Relaxed point defects in Cd4Al6O13 (I-43m)

Each is one defect in a periodic cell, named by the atoms that it adds and removes. Nearby atoms may have rearranged, and its site needn't be the most stable one. Unless it was free, the lattice is the bulk crystal's, which may come from another functional.

O in place of one Cd atom (Al24Cd15O53, charge -1, atomic moments summing to 0.9 μB), loosely relaxed in r2SCAN:
92
Lattice="-8.6657 -8.6657 0 -8.6657 0 -8.6657 0 -8.6657 -8.6657" pbc="T T T"
Cd -10.05 -10.073 -15.849
Cd -11.74 -14.311 -14.313
Cd -14.303 -11.744 -14.31
O -7.478 -7.486 -13.758
O -9.838 -9.839 -13.742
O -12.969 -12.976 -12.976
Al -8.611 -10.809 -12.963
Al -10.821 -8.624 -12.958
Al -6.478 -8.632 -13.012
Al -8.633 -6.495 -13.017
O -7.411 -9.861 -12.142
O -9.863 -7.425 -12.141
O -9.466 -11.783 -11.796
O -11.802 -9.479 -11.79
O -5.476 -7.821 -11.804
O -7.817 -5.495 -11.809
Cd -14.302 -14.307 -11.738
Cd -11.671 -11.691 -11.684
Al -8.609 -12.948 -10.818
Al -4.318 -8.672 -10.831
Al -12.959 -8.611 -10.811
Al -8.655 -4.334 -10.832
Cd -10.073 -15.817 -10.061
Cd -15.835 -10.095 -10.075
O -9.845 -13.707 -9.851
O -7.404 -12.135 -9.868
Cd -7.345 -9.942 -9.947
O -12.133 -7.421 -9.854
Cd -9.939 -7.355 -9.948
O -13.757 -9.807 -9.81
O -5.15 -9.839 -9.839
O -3.518 -7.485 -9.824
O -9.821 -5.161 -9.836
O -7.453 -3.544 -9.835
O -11.807 -11.781 -9.475
O -5.495 -5.51 -9.5
Al -4.312 -10.826 -8.67
O -8.648 -8.655 -8.655
Al -10.807 -4.319 -8.671
Al -6.477 -13.008 -8.636
Al -10.822 -12.946 -8.622
Al -12.964 -10.803 -8.609
Al -12.994 -6.478 -8.625
Al -4.33 -6.487 -8.649
Al -6.468 -4.346 -8.641
O -0.317 -8.337 -8.4
O -5.471 -11.803 -7.823
O -11.779 -5.477 -7.826
O -3.134 -5.503 -7.834
O -5.506 -3.133 -7.823
O -7.478 -13.75 -7.487
O -3.506 -9.82 -7.484
O -5.163 -7.461 -7.459
O -9.8 -3.52 -7.48
O -9.867 -12.135 -7.418
O -12.132 -9.851 -7.418
O -13.73 -7.443 -7.441
Cd -7.365 -7.378 -7.371
O -7.446 -5.174 -7.45
Cd -9.939 -9.942 -7.348
Al -8.634 -13.011 -6.492
Al -4.328 -8.651 -6.485
Al -12.991 -8.623 -6.473
Al -8.635 -4.341 -6.473
Cd -3.001 -5.611 -5.615
Cd -5.597 -3.001 -5.601
O -7.817 -11.804 -5.49
O -5.496 -9.503 -5.509
O -11.774 -7.823 -5.473
O -3.139 -7.828 -5.503
O -9.495 -5.502 -5.495
O -7.817 -3.134 -5.505
O -0.852 -5.431 -5.433
O -5.415 -0.852 -5.428
O -9.816 -9.832 -5.154
O -7.45 -7.457 -5.168
Al -8.653 -10.83 -4.325
Al -10.804 -8.669 -4.311
Al -6.467 -8.645 -4.342
Al -8.636 -6.479 -4.331
O -4.313 -4.323 -4.326
O -7.452 -9.833 -3.526
O -9.795 -7.487 -3.503
O -5.498 -7.82 -3.141
O -7.815 -5.496 -3.138
O -0.808 -3.111 -3.108
O -3.106 -0.83 -3.116
Cd -5.596 -5.6 -3.004
Cd -3.016 -3.034 -3.034
O -5.417 -5.429 -0.853
O -3.097 -3.11 -0.827
O -0.483 -0.707 -0.647
